Relaxed structures: AgAlSiTe4

In AgAlSiTe4, a fraction x of the Te atoms was replaced by Se. Every composition used one cell of 7 atoms with 4 of these sites, and the atoms and the lattice relaxed.

AgAlSiTe4 (I-4), relaxed in PBEsol (VASP):
{"group": "I-4", "cell": {"a": 6.019, "c": 11.432}, "sites": [["Ag", "2a", 0, 0, 0], ["Al", "2d", 0, 0.5, 0.75], ["Si", "2b", 0, 0, 0.5], ["Te", "8g", 0.2137, 0.2555, 0.3635]]}

AgAlSiTe3Se (P1), relaxed in HSE06 (VASP):
7
Lattice="5.5978 -3.0443 3.0732 5.529 3.0562 -2.9307 -5.5226 3.0918 2.9782" pbc="T T T"
Al 2.732 3.121 0.14
Ag 0.029 6.105 0.061
Te 4.082 1.349 1.551
Te -1.464 1.754 1.56
Se 1.456 4.464 1.698
Si 0.082 3.146 2.99
Te 1.6 1.682 4.376

AgAlSiTe3Se (P1), relaxed in PBEsol (VASP):
7
Lattice="5.6093 -2.9714 2.9987 5.5426 2.9661 -2.8805 -5.5456 3.013 2.9225" pbc="T T T"
Se 7.028 1.42 -1.233
Al 2.73 3.04 0.132
Ag 0.032 5.922 0.063
Te -1.492 1.725 1.439
Te 4.056 1.271 1.585
Si 0.067 3.067 2.92
Te 1.605 1.548 4.25

AgAlSiTe2Se2 (C2), relaxed in HSE06 (VASP):
{"group": "C2", "cell": {"a": 8.447, "b": 10.733, "c": 5.917, "beta": 132.97}, "sites": [["Ag", "2a", 0, 0.9942, 0], ["Al", "2b", 0, 0.2587, 0.5], ["Se", "4c", 0.2139, 0.3669, 0.9883], ["Si", "2a", 0, 0.4932, 0], ["Te", "4c", 0.215, 0.6351, 0.4624]]}

AgAlSiTe2Se2 (C2), relaxed in PBEsol (VASP):
{"group": "C2", "cell": {"a": 8.242, "b": 10.759, "c": 5.814, "beta": 133.31}, "sites": [["Ag", "2a", 0, 0.9927, 0], ["Al", "2b", 0, 0.2596, 0.5], ["Se", "4c", 0.2283, 0.3647, 0.0074], ["Si", "2a", 0, 0.494, 0], ["Te", "4c", 0.2109, 0.6372, 0.4716]]}

AgAlSiTeSe3 (P1), relaxed in HSE06 (VASP):
7
Lattice="5.2085 -2.8995 2.8928 5.3173 3.0821 -2.9169 -5.2214 2.9406 2.9578" pbc="T T T"
Si 5.293 0.135 0.026
Al 2.638 2.992 0.05
Se 6.645 -1.204 1.299
Se 3.937 1.428 1.346
Te -1.458 1.724 1.522
Se 1.457 4.34 1.663
Ag 0.026 0.021 5.813

AgAlSiTeSe3 (P1), relaxed in PBEsol (VASP):
7
Lattice="5.2563 -2.8282 2.8307 5.342 2.9778 -2.8401 -5.2614 2.8716 2.8837" pbc="T T T"
Se 6.743 1.43 -1.231
Si 5.325 0.119 0.039
Al 2.646 2.895 0.058
Se 3.933 1.348 1.407
Te -1.486 1.709 1.404
Ag 5.381 2.996 2.835
Se 1.458 1.602 4.126
